Relaxed structures from a DFT study of MoO2Cl2 adsorbed on AlN(0001), with NH2 on three in four of the top Al atoms and NH3 on the rest

They can include metastable forms and reference structures, such as a clean host or a free molecule. Learned potentials proposed many of the starting structures, and made any amorphous part.

A slab (Al48Cl2H36MoN60O2), relaxed in r2SCAN+rVV10 with the first 57 atoms held:
149
Lattice="10.7517 0 0 -5.3759 9.3113 0 0 0 33" pbc="T T F"
H 1.787 0.009 5
H -0.886 1.552 5
H 1.786 3.095 5
H 7.163 3.113 5
H 4.49 4.656 5
H 1.787 6.216 5
H 7.163 6.199 5
H -0.885 7.759 5
H 1.787 9.303 5
N 7.169 0.002 6.022
N 4.48 1.552 6.023
N 9.854 1.552 6.022
N 1.793 3.106 6.022
N 7.169 3.103 6.022
N -0.896 4.656 6.023
N 4.478 4.656 6.022
N -3.583 6.209 6.023
N 1.793 6.206 6.022
N -0.897 7.76 6.023
N 4.48 7.759 6.023
N -3.583 9.31 6.023
Al 3.621 0.063 6.587
Al 0.896 1.552 6.617
Al 6.199 1.552 6.587
Al 3.62 3.041 6.587
Al -1.755 3.167 6.587
Al 0.823 4.656 6.587
Al 6.272 4.656 6.617
Al -1.755 6.144 6.587
Al 3.62 6.271 6.587
Al 0.896 7.76 6.617
Al 6.199 7.759 6.587
Al 3.621 9.248 6.587
N 3.584 0 8.482
N 8.96 0 8.482
N 0.896 1.552 8.482
N 6.272 1.552 8.482
N -1.792 3.104 8.482
N 3.584 3.104 8.482
N 0.896 4.656 8.482
N 6.272 4.656 8.482
N -1.792 6.207 8.482
N 3.584 6.207 8.482
N -4.48 7.759 8.482
N 0.896 7.759 8.482
Al 1.792 0 9.07
Al 7.168 0 9.07
Al -0.896 1.552 9.07
Al 4.48 1.552 9.07
Al 1.792 3.104 9.07
Al 7.168 3.104 9.07
Al -0.896 4.656 9.07
Al 4.48 4.656 9.07
Al -3.584 6.207 9.07
Al 1.792 6.207 9.07
Al -0.896 7.759 9.07
Al 4.48 7.759 9.07
N 1.79 0.004 10.948
N 7.167 3.11 10.948
N 4.484 4.649 10.947
N 1.793 6.212 10.946
N 1.789 9.31 10.946
N 4.478 1.549 10.961
N -0.889 1.55 10.953
N 1.785 3.1 10.952
N -0.897 4.657 10.952
N 7.159 6.208 10.95
N -0.892 7.761 10.951
N 4.483 7.757 10.963
Al 8.954 0.003 11.559
Al 0.9 1.548 11.588
Al 6.279 1.556 11.561
Al 3.576 3.107 11.563
Al 8.958 3.1 11.56
Al 0.899 4.661 11.56
Al 6.269 4.656 11.585
Al -1.801 6.21 11.553
Al 3.584 6.195 11.562
Al -4.47 7.767 11.572
Al 0.9 7.76 11.577
Al -1.8 9.304 11.566
N 6.278 1.562 13.441
N -1.787 3.099 13.438
N 3.565 3.097 13.444
N 0.894 4.671 13.438
N -1.809 6.209 13.425
N 3.593 6.185 13.44
N 3.572 9.31 13.437
N 0.905 1.54 13.474
N 6.268 4.659 13.463
N -4.465 7.783 13.467
N 0.905 7.76 13.45
N -1.806 9.301 13.457
Al 4.48 1.549 13.959
Al -0.903 4.661 13.974
Al 4.474 7.756 13.957
Al 1.805 0.013 14.12
Al 7.16 0.004 14.083
Al 9.849 1.543 14.066
Al 1.767 3.114 14.072
Al 7.177 3.113 14.088
Al 4.482 4.628 14.089
Al 1.802 6.215 14.078
Al 7.163 6.209 14.078
Al -0.889 7.74 14.053
N 7.032 0.049 15.926
N 4.513 1.449 15.877
N 9.901 1.412 15.893
N 1.565 3.16 15.897
N 7.309 3.197 15.925
N 4.514 4.409 15.922
N -0.942 4.74 15.9
N 7.02 6.22 15.934
N 1.933 6.317 15.921
N -0.794 7.593 15.877
N 4.44 7.657 15.872
H 0.72 0.429 16.136
H 5.331 0.868 16.138
H 3.531 7.236 16.139
N -3.722 9.276 16.122
H -1.848 4.382 16.224
H 6.999 5.249 16.241
H -0.831 5.745 16.158
H 5.229 7.071 16.194
H -0.029 8.149 16.25
H -3.939 8.279 16.218
H 3.681 1.027 16.279
H 4.62 2.394 16.261
H -0.182 4.167 16.275
H 4.515 8.566 16.32
H 7.26 0.895 16.426
H 9.143 1.049 16.448
H -0.322 2.092 16.424
H 8.01 2.643 16.393
H 1.751 4.041 16.354
H 3.675 4.088 16.386
H 2.539 5.676 16.412
H 1.901 2.436 16.515
H 6.48 3.273 16.497
H 5.017 5.022 16.547
H 1.105 6.487 16.477
H -2.99 6.624 16.493
H -1.578 7.825 16.469
H 1.942 8.555 16.467
O 2.795 1.673 18.146
O -2.185 8.225 18.268
Mo 2.086 0.171 18.487
Cl 5.16 9.1 18.632
Cl 2.11 0.293 20.774

A slab (Al48Cl2H36MoN60O2), relaxed in r2SCAN+rVV10 with the first 57 atoms held:
149
Lattice="10.7517 0 0 -5.3759 9.3113 0 0 0 33" pbc="T T F"
H 1.787 0.009 5
H -0.886 1.552 5
H 1.786 3.095 5
H 7.163 3.113 5
H 4.49 4.656 5
H 1.787 6.216 5
H 7.163 6.199 5
H -0.885 7.759 5
H 1.787 9.303 5
N 7.169 0.002 6.022
N 4.48 1.552 6.023
N 9.854 1.552 6.022
N 1.793 3.106 6.022
N 7.169 3.103 6.022
N -0.896 4.656 6.023
N 4.478 4.656 6.022
N -3.583 6.209 6.023
N 1.793 6.206 6.022
N -0.897 7.76 6.023
N 4.48 7.759 6.023
N -3.583 9.31 6.023
Al 3.621 0.063 6.587
Al 0.896 1.552 6.617
Al 6.199 1.552 6.587
Al 3.62 3.041 6.587
Al -1.755 3.167 6.587
Al 0.823 4.656 6.587
Al 6.272 4.656 6.617
Al -1.755 6.144 6.587
Al 3.62 6.271 6.587
Al 0.896 7.76 6.617
Al 6.199 7.759 6.587
Al 3.621 9.248 6.587
N 3.584 0 8.482
N 8.96 0 8.482
N 0.896 1.552 8.482
N 6.272 1.552 8.482
N -1.792 3.104 8.482
N 3.584 3.104 8.482
N 0.896 4.656 8.482
N 6.272 4.656 8.482
N -1.792 6.207 8.482
N 3.584 6.207 8.482
N -4.48 7.759 8.482
N 0.896 7.759 8.482
Al 1.792 0 9.07
Al 7.168 0 9.07
Al -0.896 1.552 9.07
Al 4.48 1.552 9.07
Al 1.792 3.104 9.07
Al 7.168 3.104 9.07
Al -0.896 4.656 9.07
Al 4.48 4.656 9.07
Al -3.584 6.207 9.07
Al 1.792 6.207 9.07
Al -0.896 7.759 9.07
Al 4.48 7.759 9.07
N -0.89 1.55 10.948
N 1.784 3.104 10.948
N 7.168 3.107 10.946
N 4.483 4.653 10.946
N -0.892 7.759 10.949
N 1.796 0.008 10.95
N 4.476 1.55 10.963
N -0.898 4.659 10.961
N 1.791 6.215 10.952
N 7.167 6.204 10.951
N 4.481 7.76 10.952
N 1.786 9.306 10.953
Al 8.957 0.003 11.56
Al 0.897 1.554 11.585
Al 6.277 1.555 11.559
Al 3.572 3.11 11.562
Al 8.959 3.095 11.562
Al 0.902 4.661 11.563
Al 6.269 4.652 11.577
Al -1.794 6.218 11.566
Al 3.587 6.202 11.559
Al -4.474 7.765 11.553
Al 0.89 7.758 11.587
Al -1.791 9.299 11.572
N 6.274 1.562 13.437
N 3.559 3.107 13.44
N 8.964 3.093 13.441
N 0.898 4.676 13.444
N 3.597 6.201 13.438
N -4.472 7.773 13.425
N 3.576 9.31 13.438
N 0.899 1.553 13.463
N 6.267 4.648 13.45
N -1.796 6.224 13.457
N 0.88 7.758 13.474
N -1.78 9.287 13.467
Al 4.478 1.559 13.958
Al -0.9 4.657 13.959
Al 4.487 7.762 13.974
Al 1.794 0.003 14.078
Al 7.162 0.009 14.067
Al 9.858 1.54 14.088
Al 1.766 3.115 14.089
Al 7.174 3.108 14.083
Al 4.48 4.643 14.078
Al 1.813 6.223 14.071
Al 7.146 6.211 14.053
Al -0.893 7.741 14.12
N 7.018 0.033 15.893
N 1.874 0.12 15.935
N 9.862 1.383 15.925
N 4.405 1.637 15.874
N 1.558 3.198 15.921
N 7.274 3.197 15.926
N 4.503 4.479 15.921
N -1.004 4.674 15.876
N 6.97 6.203 15.877
N 1.95 6.377 15.896
N 4.572 7.758 15.9
H 4.493 2.635 16.142
H -1.916 4.256 16.136
N -0.861 7.888 16.123
H 0.005 8.469 16.142
H 1.044 0.626 16.241
H 3.503 1.244 16.194
H 7.069 5.263 16.249
H 5.387 7.16 16.16
H -1.619 8.57 16.224
H 4.713 8.722 16.224
H 5.155 1.119 16.323
H -0.239 4.109 16.26
H -0.955 5.605 16.281
H 3.695 7.385 16.273
H 7.081 0.874 16.443
H 9.029 1.053 16.39
H 7.89 2.578 16.43
H 1.699 4.085 16.386
H 3.642 4.279 16.41
H 2.614 5.775 16.362
H 1.972 8.551 16.429
H -0.412 2.063 16.499
H 1.837 2.456 16.548
H 6.431 3.355 16.464
H 5.062 5.112 16.477
H 1.151 6.458 16.508
H -3.185 6.764 16.467
H -3.527 8.586 16.492
O 0.059 6.044 18.147
O -2.533 7.068 18.27
Mo -0.893 7.404 18.493
Cl 5.296 0.278 18.637
Cl -0.801 7.316 20.779

A slab (Al48Cl2H36MoN60O2), relaxed in r2SCAN+rVV10 with the first 57 atoms held:
149
Lattice="10.7517 0 0 -5.3759 9.3113 0 0 0 33" pbc="T T F"
H 1.787 0.009 5
H -0.886 1.552 5
H 1.786 3.095 5
H 7.163 3.113 5
H 4.49 4.656 5
H 1.787 6.216 5
H 7.163 6.199 5
H -0.885 7.759 5
H 1.787 9.303 5
N 7.169 0.002 6.022
N 4.48 1.552 6.023
N 9.854 1.552 6.022
N 1.793 3.106 6.022
N 7.169 3.103 6.022
N -0.896 4.656 6.023
N 4.478 4.656 6.022
N -3.583 6.209 6.023
N 1.793 6.206 6.022
N -0.897 7.76 6.023
N 4.48 7.759 6.023
N -3.583 9.31 6.023
Al 3.621 0.063 6.587
Al 0.896 1.552 6.617
Al 6.199 1.552 6.587
Al 3.62 3.041 6.587
Al -1.755 3.167 6.587
Al 0.823 4.656 6.587
Al 6.272 4.656 6.617
Al -1.755 6.144 6.587
Al 3.62 6.271 6.587
Al 0.896 7.76 6.617
Al 6.199 7.759 6.587
Al 3.621 9.248 6.587
N 3.584 0 8.482
N 8.96 0 8.482
N 0.896 1.552 8.482
N 6.272 1.552 8.482
N -1.792 3.104 8.482
N 3.584 3.104 8.482
N 0.896 4.656 8.482
N 6.272 4.656 8.482
N -1.792 6.207 8.482
N 3.584 6.207 8.482
N -4.48 7.759 8.482
N 0.896 7.759 8.482
Al 1.792 0 9.07
Al 7.168 0 9.07
Al -0.896 1.552 9.07
Al 4.48 1.552 9.07
Al 1.792 3.104 9.07
Al 7.168 3.104 9.07
Al -0.896 4.656 9.07
Al 4.48 4.656 9.07
Al -3.584 6.207 9.07
Al 1.792 6.207 9.07
Al -0.896 7.759 9.07
Al 4.48 7.759 9.07
N 1.792 0.007 10.947
N 7.163 6.203 10.946
N -0.89 7.757 10.946
N -0.892 1.549 10.951
N 4.48 1.553 10.959
N 1.787 3.103 10.95
N 7.168 3.108 10.951
N -0.895 4.655 10.958
N 4.483 4.651 10.95
N 1.794 6.213 10.951
N 4.479 7.759 10.956
N 1.787 9.31 10.952
Al 8.954 0.003 11.566
Al 0.895 1.554 11.581
Al 6.277 1.556 11.568
Al 3.576 3.107 11.568
Al 8.96 3.096 11.566
Al 0.903 4.661 11.565
Al 6.271 4.653 11.582
Al -1.797 6.212 11.554
Al 3.587 6.199 11.564
Al -4.474 7.763 11.552
Al 0.897 7.76 11.582
Al -1.791 9.304 11.557
N -1.784 3.096 13.45
N 0.902 4.675 13.449
N -1.803 6.213 13.43
N 3.6 6.194 13.447
N -4.47 7.768 13.426
N -1.787 9.296 13.435
N 3.573 9.308 13.449
N 0.895 1.555 13.459
N 6.275 1.564 13.452
N 3.564 3.099 13.454
N 6.27 4.653 13.46
N 0.895 7.759 13.461
Al 4.476 1.546 13.975
Al -0.899 4.664 13.967
Al 4.489 7.759 13.97
Al 1.799 0.005 14.061
Al 7.156 0.005 14.088
Al 9.858 1.539 14.089
Al 1.767 3.111 14.086
Al 7.178 3.112 14.09
Al 4.485 4.634 14.085
Al 1.813 6.225 14.075
Al 7.157 6.212 14.06
Al -0.895 7.745 14.07
N 7.013 0.048 15.926
N 1.868 0.109 15.919
N 9.875 1.38 15.931
N 4.409 1.499 15.908
N 1.568 3.175 15.927
N 7.293 3.221 15.934
N 4.528 4.454 15.928
N -0.956 4.739 15.897
N 7.038 6.234 15.917
N 1.938 6.375 15.912
N 4.582 7.753 15.902
N -0.872 7.675 15.955
H 1.022 0.585 16.231
H 3.501 1.068 16.183
H -1.856 4.335 16.195
H 7.074 5.272 16.25
H -0.896 5.728 16.198
H 5.416 7.191 16.175
H -0.043 8.213 16.217
H 4.691 8.727 16.213
H 5.18 0.924 16.26
H 4.501 2.457 16.259
H -0.179 4.182 16.268
H 3.711 7.361 16.27
H -1.64 8.226 16.328
H 9.031 1.082 16.397
H 7.929 2.614 16.429
H 1.769 4.05 16.392
H 3.667 4.222 16.402
H 2.563 5.763 16.417
H -2.939 6.685 16.389
H -3.541 8.533 16.407
H 7.116 0.9 16.455
H -0.391 2.074 16.482
H 1.868 2.412 16.518
H 6.434 3.329 16.459
H 5.051 5.105 16.498
H 1.109 6.519 16.472
H 1.953 8.568 16.47
O 0.005 9.085 18.618
Cl 0.419 5.845 18.987
Cl -2.918 7.663 19.003
Mo -0.7 7.768 19.385
O -0.529 8.054 21.025
